Relaxed structures from a DFT study of interstitial Si in NiSi2 (Fm-3m)

They can include metastable forms and reference structures, such as a clean host or a free molecule. Learned potentials proposed many of the starting structures, and made any amorphous part.

A periodic cell (Ni32Si65), relaxed in r2SCAN:
97
Lattice="-10.7722 0 0 0 0 -10.7722 0 -10.7722 0" pbc="T T T"
Si -9.343 -9.619 -9.621
Si -1.466 -9.57 -9.571
Si -1.466 -6.589 -9.57
Si -9.343 -6.54 -9.62
Si -6.671 -9.429 -9.43
Si -4.027 -9.44 -9.44
Si -6.671 -6.73 -9.43
Si -4.027 -6.72 -9.44
Si -9.408 -4.019 -9.432
Si -6.7 -4.024 -9.434
Si -4.054 -4.012 -9.439
Si -1.355 -4.005 -9.436
Si -9.408 -1.368 -9.432
Si -6.7 -1.363 -9.434
Si -4.054 -1.375 -9.439
Si -1.355 -1.381 -9.436
Ni -9.116 -8.08 -8.079
Ni -5.32 -8.08 -8.081
Si -0.435 -8.08 -8.08
Ni -8.017 -5.347 -8.08
Ni -2.741 -5.303 -8.08
Ni -10.757 -2.693 -8.08
Ni -5.38 -2.693 -8.08
Ni -2.741 -0.084 -8.08
Ni -8.017 -0.04 -8.08
Si -6.671 -9.429 -6.731
Si -4.027 -9.44 -6.72
Si -6.671 -6.73 -6.731
Si -4.027 -6.72 -6.72
Si -9.408 -4.019 -6.728
Si -6.7 -4.024 -6.726
Si -4.054 -4.012 -6.721
Si -1.355 -4.005 -6.724
Si -9.408 -1.368 -6.728
Si -6.7 -1.363 -6.726
Si -4.054 -1.375 -6.721
Si -1.355 -1.382 -6.724
Si -1.466 -9.57 -6.589
Si -1.466 -6.589 -6.59
Si -9.345 -9.62 -6.539
Si -9.345 -6.539 -6.54
Ni -5.365 -5.372 -5.372
Ni -8.062 -2.693 -5.38
Ni -2.703 -2.693 -5.369
Ni -5.365 -0.015 -5.372
Ni -8.017 -8.079 -5.348
Ni -2.741 -8.08 -5.304
Ni -0.016 -5.317 -5.318
Ni -0.016 -0.07 -5.318
Si -9.408 -9.432 -4.019
Si -6.7 -9.434 -4.024
Si -4.054 -9.439 -4.013
Si -1.355 -9.436 -4.006
Si -9.408 -6.728 -4.019
Si -6.7 -6.726 -4.024
Si -4.054 -6.72 -4.013
Si -1.355 -6.723 -4.006
Si -9.409 -4.014 -4.015
Si -6.72 -4.038 -4.039
Si -4.039 -4.034 -4.034
Si -1.361 -4.012 -4.012
Si -9.409 -1.372 -4.015
Si -4.039 -1.353 -4.034
Si -1.361 -1.375 -4.012
Si -6.72 -1.349 -4.039
Ni -10.757 -8.08 -2.694
Ni -5.38 -8.08 -2.695
Ni -8.062 -5.38 -2.694
Ni -2.703 -5.368 -2.694
Ni -10.765 -2.693 -2.694
Ni -5.383 -2.693 -2.694
Ni -8.062 -0.007 -2.694
Ni -2.703 -0.019 -2.694
Si -9.408 -9.431 -1.369
Si -6.7 -9.434 -1.365
Si -4.054 -9.439 -1.375
Si -1.355 -9.436 -1.382
Si -9.408 -6.728 -1.369
Si -6.7 -6.725 -1.365
Si -4.054 -6.721 -1.375
Si -1.355 -6.723 -1.382
Si -9.409 -4.015 -1.373
Si -4.039 -4.034 -1.354
Si -1.36 -4.012 -1.375
Si -9.409 -1.372 -1.373
Si -4.039 -1.353 -1.354
Si -1.361 -1.375 -1.375
Si -6.72 -4.038 -1.349
Si -6.72 -1.349 -1.349
Ni -2.741 -8.08 -0.084
Ni -0.015 -5.318 -0.07
Ni -0.015 -0.069 -0.07
Ni -8.016 -8.08 -0.042
Ni -5.365 -5.372 -0.016
Ni -8.062 -2.693 -0.008
Ni -2.702 -2.693 -0.019
Ni -5.365 -0.015 -0.016

A periodic cell (Ni32Si65), relaxed in r2SCAN:
97
Lattice="-10.7722 0 0 0 0 -10.7722 0 -10.7722 0" pbc="T T T"
Ni -0.015 -5.404 -10.758
Si -9.214 -3.831 -9.637
Si -9.371 -6.928 -9.48
Si -1.54 -3.987 -9.48
Si -9.411 -9.479 -9.441
Si -6.724 -9.451 -9.428
Si -1.369 -9.467 -9.431
Si -4.04 -9.428 -9.416
Si -4.079 -6.757 -9.431
Si -1.401 -6.79 -9.391
Si -6.741 -6.748 -9.427
Si -6.721 -4.032 -9.435
Si -4.091 -4.026 -9.441
Si -1.36 -1.357 -9.427
Si -9.416 -1.337 -9.435
Si -6.695 -1.311 -9.437
Si -4.063 -1.341 -9.428
Si -10.511 -5.127 -8.34
Ni -0.004 -8.2 -8.075
Ni -5.412 -8.104 -8.076
Ni -8.094 -5.404 -8.064
Ni -2.811 -5.392 -8.075
Ni -5.409 -2.693 -8.075
Ni -0.015 -2.71 -8.064
Ni -8.077 -0.025 -8.075
Ni -2.715 -0.028 -8.076
Si -1.297 -6.685 -6.782
Si -9.421 -9.467 -6.71
Si -1.357 -9.464 -6.722
Si -6.742 -9.438 -6.728
Si -4.027 -9.416 -6.739
Si -9.46 -6.79 -6.678
Si -6.743 -6.741 -6.726
Si -4.076 -6.745 -6.722
Si -1.401 -4.076 -6.678
Si -6.741 -4.041 -6.719
Si -4.079 -4.037 -6.71
Si -9.425 -1.357 -6.719
Si -4.05 -1.358 -6.728
Si -1.353 -1.359 -6.726
Si -6.718 -1.334 -6.72
Si -9.371 -3.987 -6.54
Ni -5.365 -10.753 -5.389
Ni -8.073 -8.1 -5.367
Ni -2.673 -8.062 -5.406
Ni -5.412 -5.392 -5.364
Ni -2.712 -2.689 -5.367
Ni -0.003 -0.028 -5.364
Ni -0.004 -5.392 -5.268
Ni -8.03 -2.646 -5.327
Si -6.713 -9.417 -4.05
Si -4.02 -9.408 -4.059
Si -1.341 -9.416 -4.051
Si -4.027 -6.729 -4.051
Si -4.029 -1.329 -4.05
Si -9.435 -9.428 -4.039
Si -9.421 -6.757 -4
Si -6.742 -6.739 -4.029
Si -1.357 -6.745 -4.003
Si -4.04 -4.051 -4.039
Si -9.411 -4.027 -3.988
Si -6.724 -4.039 -4.016
Si -1.369 -4.037 -4
Si -1.351 -1.358 -4.029
Si -9.423 -1.341 -4.016
Si -6.699 -1.315 -4.037
Ni -2.69 -10.753 -2.714
Ni -8.062 -10.747 -2.72
Ni -5.365 -8.078 -2.714
Ni -0.003 -8.104 -2.667
Ni -8.077 -5.392 -2.67
Ni -2.715 -5.392 -2.667
Ni -5.359 -2.679 -2.72
Ni -0.004 -2.693 -2.67
Si -9.423 -9.451 -1.355
Si -6.699 -9.43 -1.38
Si -4.029 -9.417 -1.366
Si -6.718 -6.747 -1.361
Si -9.416 -4.032 -1.358
Si -6.695 -4.03 -1.384
Si -4.063 -4.039 -1.355
Si -9.414 -1.311 -1.384
Si -6.671 -1.287 -1.408
Si -4.042 -1.315 -1.38
Si -1.359 -1.334 -1.361
Si -1.351 -9.438 -1.337
Si -9.425 -6.748 -1.338
Si -4.05 -6.739 -1.337
Si -1.353 -6.741 -1.336
Si -1.36 -4.041 -1.338
Ni -7.966 -2.582 -0.113
Ni -5.359 -10.747 -0.017
Ni -8.03 -8.141 -0.049
Ni -2.712 -8.1 -0.006
Ni -5.409 -5.392 -0.002
Ni -2.752 -2.646 -0.049
Ni -0.004 -0.025 -0.002
